Relaxed point defects in BeZn7Se7Te (P1)

Each is one defect in a periodic cell, named by the atoms that it adds and removes. Nearby atoms may have rearranged, and its site needn't be the most stable one. Unless it was free, the lattice is the bulk crystal's, which may come from another functional.

One Se vacancy (Be3Se20Te3Zn21, charge +2), loosely relaxed in r2SCAN:
47
Lattice="-8.4863 -0.7808 -6.269 -8.4879 0.78 6.269 -2.8385 10.2069 -0.0006" pbc="T T T"
Zn -8.424 3.052 -5.448
Se -12.62 9.069 -4.459
Zn -11.317 0.702 -3.939
Zn -5.706 0.69 -3.918
Se -9.901 2.666 -3.553
Zn -11.181 4.701 -3.261
Se -9.943 6.767 -2.839
Zn -11.336 8.733 -2.404
Se -12.598 0.32 -1.86
Se -6.975 0.341 -1.842
Zn -8.569 2.196 -1.588
Zn -2.878 2.15 -1.522
Zn -14.141 2.179 -1.515
Te -12.694 4.368 -1.165
Zn -8.236 6.578 -1.233
Te -7.133 4.319 -1.126
Zn -14.232 6.425 -0.757
Se -12.844 8.403 -0.464
Se -18.474 8.436 -0.419
Se -7.128 8.474 -0.379
Be -16.959 0.013 -0.002
Be -5.676 0.029 -0.03
Be -14.178 10.165 -0.021
Se -9.929 1.689 0.406
Se -15.629 1.796 0.391
Se -4.322 1.779 0.407
Zn -11.566 3.332 0.821
Zn -5.493 3.872 0.848
Se -15.627 5.909 1.146
Se -4.225 5.926 1.15
Zn -16.988 7.94 1.473
Zn -5.595 7.916 1.507
Zn -11.638 8.397 1.582
Se -15.471 9.841 1.822
Se -9.768 9.837 1.83
Zn -8.467 1.496 2.391
Se -6.989 3.414 2.733
Se -12.793 3.452 2.814
Zn -14.125 5.514 3.009
Zn -8.013 5.402 3.479
Se -12.768 7.513 3.472
Se -7.049 7.556 3.453
Zn -14.17 9.505 3.888
Zn -8.511 9.476 3.928
Se -9.772 1.115 4.419
Te -9.971 5.113 5.029
Zn -11.365 7.263 5.467

One Se vacancy (Be3Se20Te3Zn21, charge -2), relaxed in r2SCAN:
47
Lattice="-8.4863 -0.7808 -6.269 -8.4879 0.78 6.269 -2.8385 10.2069 -0.0006" pbc="T T T"
Se -12.631 9.083 -4.467
Zn -5.656 0.704 -3.882
Zn -11.297 0.751 -3.926
Se -9.869 2.711 -3.529
Zn -11.223 4.782 -3.205
Se -9.881 6.776 -2.779
Zn -11.35 8.688 -2.392
Se -12.582 0.327 -1.847
Se -6.961 0.35 -1.812
Zn -2.899 2.249 -1.516
Zn -14.108 2.259 -1.5
Zn -8.522 2.259 -1.483
Te -7.282 4.532 -1.058
Te -12.582 4.345 -1.009
Zn -14.229 6.391 -0.896
Se -18.464 8.421 -0.435
Se -12.815 8.351 -0.441
Se -7.1 8.45 -0.439
Zn -8.991 6.665 -0.322
Be -5.594 0.02 0.027
Be -14.11 10.14 -0.004
Se -9.964 1.696 0.418
Se -15.611 1.786 0.415
Se -4.328 1.853 0.43
Zn -16.872 3.871 0.822
Zn -5.635 3.908 0.861
Zn -10.772 7.659 1.025
Zn -10.96 3.935 1.15
Se -15.567 5.926 1.157
Se -4.255 5.948 1.166
Zn -16.996 7.914 1.504
Zn -5.721 7.947 1.554
Se -15.449 9.823 1.831
Se -9.738 9.842 1.831
Zn -8.392 1.502 2.327
Zn -9.193 4.958 2.395
Se -12.83 3.483 2.817
Se -7.051 3.512 2.8
Zn -14.115 5.606 3.15
Se -12.585 7.508 3.3
Se -7.174 7.374 3.41
Zn -14.061 9.402 3.865
Zn -8.414 9.405 3.864
Se -9.775 1.143 4.394
Te -9.893 5.138 5.032
Zn -11.415 7.211 5.419
Be -8.475 0.786 6.236

One Se vacancy (Be3Se20Te3Zn21, charge +1, atomic moments summing to 0.4 μB), relaxed in r2SCAN:
47
Lattice="-8.4863 -0.7808 -6.269 -8.4879 0.78 6.269 -2.8385 10.2069 -0.0006" pbc="T T T"
Se -12.608 9.073 -4.461
Zn -11.296 0.717 -3.94
Zn -5.687 0.691 -3.914
Se -9.888 2.689 -3.558
Zn -11.171 4.754 -3.272
Se -9.888 6.751 -2.731
Zn -11.316 8.696 -2.411
Se -12.591 0.334 -1.86
Se -6.964 0.341 -1.84
Zn -8.526 2.229 -1.577
Zn -14.161 2.206 -1.542
Zn -2.857 2.166 -1.535
Te -12.707 4.373 -1.187
Te -7.174 4.405 -1.127
Zn -14.243 6.432 -0.771
Zn -8.662 6.505 -0.597
Se -12.82 8.394 -0.456
Se -18.46 8.424 -0.402
Se -7.148 8.431 -0.41
Be -16.954 0.005 -0.012
Be -5.626 0.018 -0.023
Be -14.157 10.168 -0.009
Se -9.931 1.709 0.4
Se -15.619 1.791 0.386
Se -4.301 1.798 0.4
Zn -11.512 3.421 0.827
Zn -16.897 3.839 0.801
Zn -5.539 3.866 0.808
Se -4.242 5.928 1.144
Se -15.62 5.916 1.151
Zn -16.998 7.927 1.544
Zn -5.621 7.947 1.47
Zn -11.372 8.095 1.463
Se -15.462 9.835 1.822
Se -9.753 9.841 1.821
Zn -8.457 1.484 2.371
Se -7.026 3.447 2.713
Se -12.791 3.469 2.808
Zn -14.132 5.556 3.044
Zn -8.214 5.484 3.143
Se -12.699 7.51 3.412
Se -7.049 7.551 3.434
Zn -14.159 9.452 3.878
Zn -8.494 9.475 3.92
Se -9.77 1.098 4.407
Te -9.937 5.121 4.998
Zn -11.373 7.246 5.458

One Se vacancy (Be3Se20Te3Zn21, charge -1, atomic moments summing to 0.6 μB), relaxed in r2SCAN:
47
Lattice="-8.4863 -0.7808 -6.269 -8.4879 0.78 6.269 -2.8385 10.2069 -0.0006" pbc="T T T"
Zn -8.513 7.135 -4.694
Se -12.634 9.058 -4.455
Zn -11.29 0.738 -3.927
Se -9.876 2.714 -3.563
Zn -11.221 4.78 -3.21
Se -9.887 6.763 -2.672
Zn -11.338 8.704 -2.391
Se -12.589 0.317 -1.852
Se -6.939 0.366 -1.848
Zn -2.884 2.224 -1.51
Zn -14.142 2.25 -1.529
Zn -8.508 2.26 -1.534
Te -7.233 4.505 -1.09
Te -12.607 4.345 -1.035
Zn -14.256 6.386 -0.881
Se -18.457 8.396 -0.395
Se -12.81 8.357 -0.44
Se -7.162 8.394 -0.42
Zn -8.982 6.55 -0.237
Be -5.603 0.007 0.004
Be -14.12 10.183 0.014
Se -15.617 1.783 0.397
Se -9.94 1.753 0.415
Se -4.322 1.823 0.423
Zn -16.876 3.867 0.781
Zn -5.618 3.876 0.854
Zn -10.948 3.973 1.092
Se -15.587 5.928 1.159
Se -4.247 5.927 1.158
Zn -10.967 7.732 1.236
Zn -5.707 7.924 1.531
Se -15.443 9.824 1.839
Se -9.741 9.828 1.824
Zn -14.117 1.506 2.345
Zn -8.413 1.489 2.344
Zn -9.032 5.303 2.362
Se -12.752 3.498 2.782
Se -7.099 3.523 2.759
Zn -14.088 5.584 3.102
Se -12.582 7.508 3.316
Se -7.193 7.349 3.379
Zn -14.099 9.4 3.879
Zn -8.429 9.388 3.889
Se -9.78 1.106 4.412
Te -9.882 5.119 4.948
Zn -11.383 7.185 5.438
Be -11.312 10.969 6.255

One Se vacancy (Be3Se20Te3Zn21, charge -3, atomic moments summing to 0.5 μB), relaxed in r2SCAN:
47
Lattice="-8.4863 -0.7808 -6.269 -8.4879 0.78 6.269 -2.8385 10.2069 -0.0006" pbc="T T T"
Zn -8.535 7.112 -4.705
Se -12.608 9.074 -4.455
Zn -11.286 0.745 -3.928
Zn -5.675 0.682 -3.888
Se -9.879 2.72 -3.539
Zn -11.23 4.807 -3.168
Se -9.853 6.759 -2.676
Zn -11.339 8.657 -2.358
Se -12.596 0.34 -1.863
Se -6.97 0.338 -1.809
Zn -14.124 2.269 -1.531
Zn -8.519 2.258 -1.483
Zn -2.868 2.261 -1.541
Te -7.235 4.499 -1.093
Te -12.617 4.343 -1.008
Zn -14.251 6.408 -0.892
Se -12.868 8.379 -0.454
Se -18.462 8.401 -0.419
Se -7.1 8.464 -0.43
Be -5.597 0.019 0.038
Zn -8.917 6.635 0.015
Be -14.13 10.16 -0.027
Se -9.986 1.715 0.406
Se -15.625 1.787 0.405
Se -4.297 1.843 0.415
Zn -16.925 3.879 0.768
Zn -5.624 3.886 0.857
Zn -10.924 7.577 1.12
Zn -10.947 4.029 1.194
Se -15.584 5.911 1.158
Se -4.24 5.941 1.167
Zn -5.707 7.946 1.542
Se -15.46 9.81 1.825
Se -9.752 9.844 1.831
Zn -9.052 5.204 2.101
Zn -8.392 1.517 2.297
Se -12.823 3.433 2.802
Se -7.039 3.495 2.786
Zn -14.108 5.536 3.134
Se -12.624 7.495 3.318
Se -7.161 7.396 3.406
Zn -14.077 9.406 3.872
Zn -8.422 9.418 3.855
Se -9.764 1.131 4.387
Te -9.847 5.141 4.908
Zn -11.392 7.168 5.415
Be -11.308 10.981 6.233

One Te vacancy (Be3Se21Te2Zn21, charge +2), relaxed in r2SCAN:
47
Lattice="-8.4863 -0.7808 -6.269 -8.4879 0.78 6.269 -2.8385 10.2069 -0.0006" pbc="T T T"
Be -8.491 -0.769 -6.239
Zn -8.143 2.993 -5.074
Se -12.612 9.047 -4.436
Zn -11.298 0.668 -3.917
Se -9.935 2.684 -3.561
Zn -11.199 4.765 -3.218
Se -9.907 6.759 -2.788
Zn -11.326 8.695 -2.357
Se -12.614 0.324 -1.858
Se -6.948 0.341 -1.864
Zn -3.154 1.8 -1.619
Zn -14.146 2.216 -1.549
Zn -8.557 2.178 -1.55
Te -12.722 4.325 -1.175
Te -7.135 4.324 -1.17
Zn -14.163 6.416 -0.794
Zn -8.574 6.448 -0.783
Zn -3.177 6.813 -0.716
Se -18.451 8.443 -0.407
Se -12.814 8.408 -0.407
Se -7.155 8.412 -0.408
Be -14.158 10.18 -0.012
Be -8.511 10.194 -0.008
Se -15.62 1.789 0.377
Se -9.984 1.754 0.389
Se -4.334 1.778 0.444
Zn -11.187 3.81 0.835
Zn -5.597 3.835 0.833
Se -15.607 5.919 1.121
Se -9.953 5.912 1.198
Se -4.256 5.885 1.17
Zn -16.994 7.929 1.548
Zn -5.659 7.943 1.51
Zn -11.304 7.967 1.484
Se -15.453 9.821 1.823
Se -9.801 9.851 1.819
Zn -14.121 1.476 2.338
Zn -8.503 1.489 2.298
Se -12.71 3.498 2.731
Zn -8.113 5.595 2.656
Se -7.085 3.451 2.766
Zn -14.108 5.516 3.057
Se -12.719 7.493 3.437
Se -7.073 7.546 3.497
Zn -14.167 9.442 3.881
Zn -8.519 9.495 3.862
Se -9.762 1.125 4.417

One Te vacancy (Be3Se21Te2Zn21, charge -2), relaxed in r2SCAN:
47
Lattice="-8.4863 -0.7808 -6.269 -8.4879 0.78 6.269 -2.8385 10.2069 -0.0006" pbc="T T T"
Zn -9.163 2.69 -6.019
Se -12.615 9.045 -4.47
Zn -11.337 0.713 -3.902
Se -9.892 2.662 -3.564
Zn -11.236 4.706 -3.288
Se -9.891 6.736 -2.806
Zn -11.32 8.687 -2.401
Se -6.938 0.335 -1.847
Se -12.622 0.375 -1.82
Zn -14.269 2.233 -1.555
Zn -8.545 2.218 -1.559
Te -12.734 4.34 -1.169
Te -7.076 4.334 -1.181
Zn -2.444 2.475 -1.093
Zn -14.269 6.431 -0.776
Zn -8.563 6.423 -0.761
Se -18.432 8.372 -0.422
Se -12.835 8.432 -0.435
Se -7.127 8.397 -0.407
Be -11.309 0.02 0.016
Be -19.731 10.18 -0.028
Be -8.481 10.193 0.028
Se -15.651 1.821 0.424
Se -9.96 1.798 0.423
Se -4.368 1.792 0.461
Zn -11.242 3.873 0.923
Se -4.063 5.834 0.948
Zn -5.614 3.893 0.975
Se -15.749 5.766 1.032
Se -9.93 5.944 1.202
Zn -5.523 7.802 1.436
Zn -16.928 7.873 1.472
Zn -11.374 7.913 1.497
Se -15.451 9.845 1.841
Se -9.8 9.823 1.846
Zn -14.069 1.598 2.364
Zn -8.415 1.555 2.38
Se -7.216 3.635 2.84
Se -12.587 3.51 2.922
Zn -14.133 5.458 2.887
Se -12.761 7.438 3.445
Se -7.007 7.523 3.404
Zn -9.032 5.999 3.597
Zn -14.105 9.443 3.896
Zn -8.435 9.456 3.913
Se -9.747 1.09 4.42
Zn -10.803 6.864 5.03

One Te vacancy (Be3Se21Te2Zn21, charge +1, atomic moments summing to 0.4 μB), loosely relaxed in r2SCAN:
47
Lattice="-8.4863 -0.7808 -6.269 -8.4879 0.78 6.269 -2.8385 10.2069 -0.0006" pbc="T T T"
Be -8.478 -0.78 -6.254
Se -12.616 9.039 -4.443
Zn -11.281 0.697 -3.924
Se -9.894 2.696 -3.628
Zn -11.199 4.738 -3.226
Se -9.9 6.746 -2.767
Zn -11.323 8.689 -2.367
Se -12.598 0.334 -1.86
Se -6.948 0.346 -1.868
Zn -3.032 1.957 -1.578
Zn -8.556 2.198 -1.595
Zn -14.167 2.202 -1.545
Te -12.737 4.337 -1.175
Te -7.12 4.326 -1.171
Zn -14.193 6.445 -0.794
Zn -2.958 6.56 -0.778
Zn -8.564 6.437 -0.737
Se -18.443 8.418 -0.411
Se -12.805 8.417 -0.403
Se -7.151 8.417 -0.4
Be -14.146 10.198 -0.004
Be -8.501 10.204 -0.009
Se -15.649 1.808 0.377
Se -9.97 1.779 0.381
Se -4.327 1.798 0.436
Zn -16.908 3.865 0.744
Zn -11.189 3.844 0.84
Zn -5.609 3.859 0.867
Se -15.62 5.905 1.114
Se -4.223 5.878 1.142
Se -9.917 5.906 1.257
Zn -16.982 7.921 1.545
Zn -11.301 7.937 1.491
Zn -5.646 7.904 1.501
Se -15.453 9.835 1.828
Se -9.792 9.845 1.824
Zn -14.137 1.506 2.329
Zn -8.48 1.502 2.306
Se -12.699 3.498 2.745
Se -7.104 3.478 2.786
Zn -14.11 5.508 3.03
Zn -8.392 5.524 3.121
Se -12.71 7.486 3.455
Se -7.076 7.52 3.482
Zn -14.16 9.442 3.894
Zn -8.485 9.479 3.875
Se -9.761 1.118 4.415

One Te vacancy (Be3Se21Te2Zn21, charge -3, atomic moments summing to 0.5 μB), relaxed in r2SCAN:
47
Lattice="-8.4863 -0.7808 -6.269 -8.4879 0.78 6.269 -2.8385 10.2069 -0.0006" pbc="T T T"
Se -12.607 9.045 -4.476
Zn -11.3 0.742 -3.938
Se -9.84 2.681 -3.708
Zn -11.211 4.672 -3.305
Se -9.885 6.726 -2.786
Zn -11.312 8.682 -2.408
Se -6.948 0.343 -1.857
Se -12.577 0.361 -1.841
Zn -8.594 2.227 -1.634
Zn -14.226 2.208 -1.55
Te -12.709 4.345 -1.172
Te -7.108 4.319 -1.174
Zn -2.562 2.61 -1.129
Zn -14.247 6.454 -0.776
Zn -8.597 6.404 -0.693
Se -18.456 8.362 -0.42
Se -12.797 8.433 -0.416
Se -7.152 8.397 -0.41
Zn -17.526 3.607 -0.153
Be -11.293 0.025 0.014
Be -19.719 10.184 -0.049
Be -8.508 10.183 0.039
Se -15.637 1.804 0.401
Se -9.959 1.81 0.401
Se -4.393 1.758 0.472
Zn -11.213 3.913 0.931
Zn -5.626 3.849 0.968
Se -15.718 5.815 1.046
Se -4.123 5.84 0.986
Se -9.87 5.923 1.341
Zn -5.56 7.829 1.459
Zn -16.933 7.895 1.464
Zn -11.343 7.868 1.531
Se -15.449 9.86 1.831
Se -9.811 9.804 1.86
Zn -14.09 1.6 2.336
Zn -8.424 1.535 2.382
Se -7.165 3.573 2.834
Se -12.63 3.518 2.887
Zn -14.156 5.489 2.903
Se -12.803 7.468 3.439
Se -7.014 7.53 3.43
Zn -8.444 9.446 3.934
Zn -14.108 9.478 3.897
Zn -8.927 5.849 3.986
Se -9.762 1.114 4.419
Zn -10.947 6.743 5.09

One Zn vacancy (Be3Se21Te3Zn20, charge -2), loosely relaxed in r2SCAN:
47
Lattice="-8.4863 -0.7808 -6.269 -8.4879 0.78 6.269 -2.8385 10.2069 -0.0006" pbc="T T T"
Se -12.63 9.061 -4.438
Zn -11.307 0.742 -3.936
Se -9.887 2.69 -3.513
Zn -11.235 4.738 -3.236
Se -9.908 6.748 -2.798
Zn -11.319 8.69 -2.356
Se -12.615 0.342 -1.851
Se -6.951 0.336 -1.847
Zn -2.912 2.182 -1.602
Zn -14.211 2.22 -1.516
Zn -8.474 2.295 -1.49
Te -6.973 4.351 -1.355
Te -12.751 4.342 -1.156
Zn -8.498 6.322 -0.796
Zn -14.288 6.426 -0.722
Se -18.479 8.429 -0.411
Se -12.82 8.409 -0.41
Se -7.157 8.402 -0.428
Be -16.957 0.017 0.001
Be -14.145 10.194 0.013
Be -8.487 10.19 -0.008
Se -15.633 1.8 0.437
Se -9.974 1.787 0.408
Se -4.324 1.78 0.412
Zn -5.651 3.868 0.76
Zn -16.836 3.951 0.871
Zn -11.288 3.817 0.962
Se -9.935 5.91 1.15
Se -15.535 5.937 1.246
Se -4.268 5.917 1.152
Zn -16.957 7.851 1.473
Zn -5.665 7.92 1.483
Zn -11.377 7.913 1.593
Se -15.456 9.813 1.82
Se -9.805 9.829 1.824
Zn -8.485 1.497 2.343
Zn -14.049 1.528 2.361
Se -7.068 3.471 2.736
Se -12.779 3.507 2.796
Zn -8.438 5.515 3.041
Se -12.802 7.431 3.453
Se -7.078 7.526 3.46
Zn -14.081 9.402 3.872
Zn -8.509 9.467 3.893
Se -9.77 1.116 4.429
Te -9.942 5.104 5.116
Zn -11.433 7.25 5.397

One Zn vacancy (Be3Se21Te3Zn20, charge -1, atomic moments summing to 0.7 μB), loosely relaxed in r2SCAN:
47
Lattice="-8.4863 -0.7808 -6.269 -8.4879 0.78 6.269 -2.8385 10.2069 -0.0006" pbc="T T T"
Zn -8.384 3.102 -5.396
Se -12.634 9.059 -4.437
Zn -11.323 0.72 -3.937
Se -9.92 2.683 -3.526
Zn -11.242 4.742 -3.23
Se -9.933 6.759 -2.792
Zn -11.346 8.701 -2.344
Se -12.618 0.34 -1.854
Se -6.952 0.332 -1.856
Zn -2.905 2.179 -1.617
Zn -14.212 2.212 -1.548
Zn -8.488 2.265 -1.531
Te -6.992 4.371 -1.391
Te -12.762 4.333 -1.144
Zn -8.512 6.373 -0.807
Zn -14.252 6.425 -0.669
Se -18.478 8.427 -0.397
Se -12.817 8.411 -0.377
Se -7.144 8.407 -0.413
Be -16.965 0.016 0.005
Be -14.144 10.202 0.009
Be -8.494 10.183 -0.009
Se -15.629 1.795 0.414
Se -9.956 1.793 0.396
Se -4.317 1.769 0.386
Zn -5.569 3.864 0.742
Zn -11.257 3.814 0.955
Se -4.271 5.926 1.146
Se -9.906 5.896 1.153
Se -15.617 5.904 1.277
Zn -16.976 7.897 1.508
Zn -5.676 7.923 1.518
Zn -11.353 7.902 1.611
Se -15.451 9.825 1.824
Se -9.793 9.82 1.831
Zn -8.471 1.488 2.338
Zn -14.052 1.536 2.363
Se -7.053 3.48 2.671
Se -12.781 3.528 2.778
Zn -8.401 5.517 3.04
Se -12.816 7.424 3.457
Se -7.07 7.523 3.516
Zn -14.08 9.412 3.879
Zn -8.509 9.468 3.906
Se -9.763 1.12 4.418
Te -9.938 5.121 5.097
Zn -11.431 7.267 5.398

One Be vacancy (Be2Se21Te3Zn21, charge -2), loosely relaxed in r2SCAN:
47
Lattice="-8.4863 -0.7808 -6.269 -8.4879 0.78 6.269 -2.8385 10.2069 -0.0006" pbc="T T T"
Se -12.654 9.067 -4.409
Zn -11.314 0.643 -3.89
Se -9.911 2.688 -3.549
Zn -11.203 4.757 -3.26
Se -9.902 6.775 -2.811
Zn -11.405 8.713 -2.405
Se -6.955 0.336 -1.852
Se -12.646 0.34 -1.835
Zn -2.847 2.122 -1.57
Zn -8.549 2.194 -1.581
Zn -14.244 2.205 -1.442
Te -12.743 4.343 -1.205
Te -7.1 4.329 -1.168
Zn -14.22 6.442 -0.792
Zn -8.553 6.463 -0.806
Se -18.452 8.395 -0.429
Se -12.825 8.42 -0.378
Se -7.149 8.422 -0.409
Be -11.344 0.003 -0.004
Be -8.5 10.203 0.002
Se -15.644 1.792 0.44
Se -9.99 1.794 0.367
Se -4.319 1.779 0.408
Zn -11.241 3.856 0.847
Zn -16.805 3.821 0.857
Zn -5.557 3.842 0.877
Se -4.26 5.919 1.144
Se -15.565 5.929 1.177
Se -9.921 5.923 1.16
Zn -17.006 7.923 1.417
Zn -11.329 7.937 1.543
Zn -5.619 7.979 1.546
Se -15.49 9.843 1.805
Se -9.803 9.84 1.831
Zn -14.164 1.552 2.288
Zn -8.553 1.487 2.355
Se -7.067 3.446 2.753
Se -12.72 3.491 2.751
Zn -14.042 5.533 3.04
Zn -8.405 5.482 3.059
Se -12.742 7.534 3.49
Se -7.079 7.493 3.456
Zn -14.162 9.543 3.843
Zn -8.521 9.414 3.95
Se -9.811 1.1 4.358
Te -9.925 5.068 5.111
Zn -11.302 7.237 5.477

One Be vacancy (Be2Se21Te3Zn21, charge -1, atomic moments summing to 0.7 μB), relaxed in r2SCAN:
47
Lattice="-8.4863 -0.7808 -6.269 -8.4879 0.78 6.269 -2.8385 10.2069 -0.0006" pbc="T T T"
Se -12.638 9.06 -4.433
Zn -11.303 0.64 -3.89
Se -9.908 2.682 -3.548
Zn -11.204 4.751 -3.251
Se -9.908 6.771 -2.805
Zn -11.407 8.718 -2.404
Se -6.955 0.333 -1.857
Se -12.641 0.345 -1.841
Zn -8.544 2.187 -1.574
Zn -2.85 2.137 -1.544
Zn -14.237 2.211 -1.452
Te -12.745 4.344 -1.199
Te -7.098 4.323 -1.17
Zn -14.215 6.45 -0.787
Zn -8.546 6.459 -0.801
Se -18.436 8.361 -0.45
Se -12.823 8.424 -0.381
Se -7.148 8.421 -0.414
Be -11.344 0.003 -0.001
Be -8.497 10.204 -0.006
Se -15.646 1.778 0.422
Se -9.995 1.795 0.367
Se -4.315 1.778 0.409
Zn -16.797 3.822 0.881
Zn -5.559 3.843 0.88
Zn -11.235 3.858 0.852
Se -15.576 5.94 1.17
Se -9.921 5.924 1.159
Se -4.266 5.918 1.153
Zn -17.011 7.943 1.464
Zn -11.326 7.936 1.534
Zn -5.631 7.992 1.548
Se -9.803 9.842 1.82
Se -15.496 9.853 1.806
Zn -8.546 1.488 2.34
Zn -14.172 1.559 2.297
Se -7.068 3.444 2.752
Se -12.713 3.484 2.754
Zn -14.052 5.523 3.044
Zn -8.404 5.483 3.05
Se -12.748 7.526 3.479
Se -7.079 7.493 3.464
Zn -8.508 9.44 3.916
Zn -14.171 9.53 3.851
Se -9.807 1.093 4.348
Te -9.916 5.074 5.12
Zn -11.353 7.236 5.482

One interstitial Se atom (Be3Se22Te3Zn21, charge -2), loosely relaxed in r2SCAN:
49
Lattice="-8.4863 -0.7808 -6.269 -8.4879 0.78 6.269 -2.8385 10.2069 -0.0006" pbc="T T T"
Zn -8.364 3.059 -5.341
Se -12.642 9.325 -4.46
Zn -10.901 1.134 -3.622
Zn -11.498 4.906 -3.493
Se -9.259 2.871 -3.137
Se -9.925 6.664 -2.881
Zn -11.39 8.592 -2.521
Se -6.968 0.132 -1.999
Se -12.521 0.355 -1.865
Zn -14.123 2.202 -1.585
Zn -2.986 2.141 -1.456
Zn -8.097 2.124 -1.283
Te -12.742 4.369 -1.228
Te -6.787 4.33 -0.993
Zn -8.578 6.172 -0.888
Zn -14.231 6.452 -0.833
Se -7.29 8.199 -0.582
Se -12.793 8.399 -0.48
Se -18.415 8.487 -0.457
Be -8.63 9.872 -0.251
Be -16.949 0.039 -0.015
Be -14.109 10.192 -0.033
Se -4.468 1.219 0.198
Se -15.578 1.799 0.349
Se -9.906 1.75 0.411
Zn -11.217 3.798 0.793
Zn -5.561 3.276 0.997
Se -4.453 6.578 0.991
Se -9.912 5.849 1.12
Se -15.543 5.949 1.144
Zn -11.322 7.86 1.439
Zn -5.83 8.394 1.387
Se -3.375 3.736 1.528
Zn -16.97 7.928 1.472
Se -9.832 9.75 1.763
Se -15.41 9.818 1.788
Zn -14.109 1.472 2.283
Zn -8.52 1.387 2.388
Se -12.698 3.431 2.697
Se -7.152 3.376 2.798
Zn -14.029 5.473 3.031
Zn -8.408 5.52 3.049
Se -12.695 7.493 3.39
Se -7.083 7.577 3.408
Zn -8.469 9.518 3.836
Zn -14.161 9.39 3.884
Se -9.813 1.055 4.436
Te -9.926 5.105 5.1
Zn -11.388 7.302 5.482

One interstitial Se atom (Be3Se22Te3Zn21, charge -1, atomic moments summing to 0.7 μB), loosely relaxed in r2SCAN:
49
Lattice="-8.4863 -0.7808 -6.269 -8.4879 0.78 6.269 -2.8385 10.2069 -0.0006" pbc="T T T"
Se -12.63 9.055 -4.522
Se -11.521 3.076 -4.4
Zn -11.282 0.7 -3.955
Se -9.156 2.163 -3.435
Zn -11.589 5.144 -3.318
Se -9.902 6.748 -2.832
Zn -11.356 8.699 -2.464
Se -6.91 0.217 -1.885
Se -12.563 0.3 -1.884
Zn -14.1 2.198 -1.65
Zn -2.929 2.133 -1.518
Zn -8.295 2.161 -1.262
Te -6.93 4.299 -1.092
Te -12.792 4.399 -1.138
Zn -8.551 6.287 -0.843
Zn -14.262 6.49 -0.781
Se -7.236 8.312 -0.554
Se -12.8 8.424 -0.461
Se -18.466 8.409 -0.442
Be -8.528 10.02 -0.119
Be -14.135 10.188 -0.035
Se -4.411 1.491 0.281
Se -15.53 1.721 0.268
Se -9.976 1.774 0.441
Zn -16.758 3.811 0.795
Zn -11.218 3.855 0.836
Zn -5.329 3.823 0.957
Se -4.518 6.328 0.984
Se -9.909 5.899 1.131
Se -15.596 5.943 1.168
Zn -5.884 8.179 1.442
Zn -16.993 7.932 1.475
Zn -11.322 7.903 1.459
Se -15.44 9.821 1.787
Se -9.809 9.791 1.785
Zn -14.152 1.475 2.292
Zn -8.448 1.478 2.339
Se -12.719 3.433 2.71
Se -7.043 3.457 2.697
Zn -14.057 5.474 3.013
Zn -8.408 5.488 3.037
Se -12.717 7.488 3.403
Se -7.123 7.548 3.458
Zn -14.136 9.428 3.844
Zn -8.523 9.487 3.876
Se -9.772 1.081 4.379
Te -9.928 5.076 5.087
Zn -11.398 7.226 5.462
Be -11.305 10.974 6.211

One interstitial Te atom (Be3Se21Te4Zn21, charge -2), loosely relaxed in r2SCAN:
49
Lattice="-8.4863 -0.7808 -6.269 -8.4879 0.78 6.269 -2.8385 10.2069 -0.0006" pbc="T T T"
Se -12.561 9.035 -4.455
Zn -11.302 0.634 -3.952
Se -9.819 2.55 -3.521
Zn -11.079 4.543 -3.021
Se -9.838 6.638 -2.849
Zn -11.24 8.614 -2.452
Se -12.604 0.349 -1.89
Se -6.939 0.275 -1.917
Zn -8.467 2.098 -1.566
Zn -14.174 2.213 -1.561
Zn -2.957 2.272 -1.466
Te -6.942 4.146 -1.278
Te -12.75 4.303 -1.068
Zn -8.466 6.188 -0.872
Zn -3.283 6.65 -0.854
Zn -14.244 6.425 -0.838
Te -5.77 7.564 -0.788
Se -12.795 8.367 -0.593
Se -18.521 8.423 -0.444
Be -14.116 10.127 -0.123
Be -5.978 0.124 0.158
Se -9.95 1.648 0.341
Se -4.36 1.701 0.443
Se -15.65 1.798 0.363
Se -8.619 8.217 0.366
Zn -16.944 3.863 0.786
Zn -11.296 3.54 0.923
Zn -5.513 3.847 0.902
Zn -10.877 7.794 0.996
Se -9.854 5.372 1.072
Se -15.582 5.892 1.132
Zn -17 7.877 1.432
Se -4.063 5.702 1.456
Zn -5.472 7.772 1.726
Se -15.457 9.814 1.677
Se -10.028 10.288 2.04
Zn -14.158 1.462 2.293
Zn -8.58 1.916 2.426
Se -12.778 3.386 2.785
Se -7.024 3.69 2.809
Zn -13.9 5.616 2.917
Se -12.332 7.484 2.874
Zn -8.514 5.605 3.041
Zn -13.694 9.525 3.342
Se -7.147 7.591 3.49
Zn -8.598 9.576 3.833
Se -9.805 1.299 4.402
Te -10.068 5.249 5.118
Be -8.492 0.787 6.216

One interstitial Te atom (Be3Se21Te4Zn21, charge -1, atomic moments summing to 0.7 μB), loosely relaxed in r2SCAN:
49
Lattice="-8.4863 -0.7808 -6.269 -8.4879 0.78 6.269 -2.8385 10.2069 -0.0006" pbc="T T T"
Se -12.547 9.043 -4.44
Zn -11.309 0.633 -3.965
Se -9.834 2.555 -3.553
Zn -11.078 4.569 -3.126
Se -9.852 6.654 -2.856
Zn -11.252 8.615 -2.409
Se -12.594 0.327 -1.899
Se -6.952 0.287 -1.922
Zn -8.514 2.08 -1.588
Zn -14.171 2.191 -1.573
Zn -2.946 2.259 -1.503
Te -7.011 4.13 -1.268
Te -12.746 4.305 -1.159
Zn -8.552 6.178 -0.865
Zn -3.104 6.515 -0.857
Zn -14.202 6.427 -0.811
Te -6.037 7.612 -0.778
Se -12.752 8.371 -0.495
Se -18.508 8.406 -0.446
Be -14.112 10.139 -0.106
Be -5.961 0.184 0.12
Se -9.978 1.697 0.344
Se -4.347 1.718 0.418
Se -15.627 1.777 0.358
Se -8.507 8.302 0.383
Zn -16.899 3.838 0.796
Zn -11.307 3.632 0.874
Zn -5.523 3.833 0.851
Se -9.908 5.52 1.118
Se -15.571 5.889 1.133
Zn -10.897 7.884 1.182
Se -4.064 5.73 1.313
Zn -16.983 7.876 1.439
Zn -5.412 7.793 1.71
Se -15.461 9.823 1.676
Se -10.033 10.215 2.02
Zn -14.154 1.472 2.297
Zn -8.624 1.849 2.405
Se -12.769 3.404 2.758
Se -7.018 3.611 2.758
Zn -13.963 5.573 2.959
Zn -8.43 5.575 3.029
Se -12.42 7.479 3.072
Zn -13.777 9.556 3.392
Se -7.082 7.575 3.486
Zn -8.56 9.537 3.839
Se -9.803 1.262 4.417
Te -9.979 5.175 5.091
Be -8.473 0.774 6.229
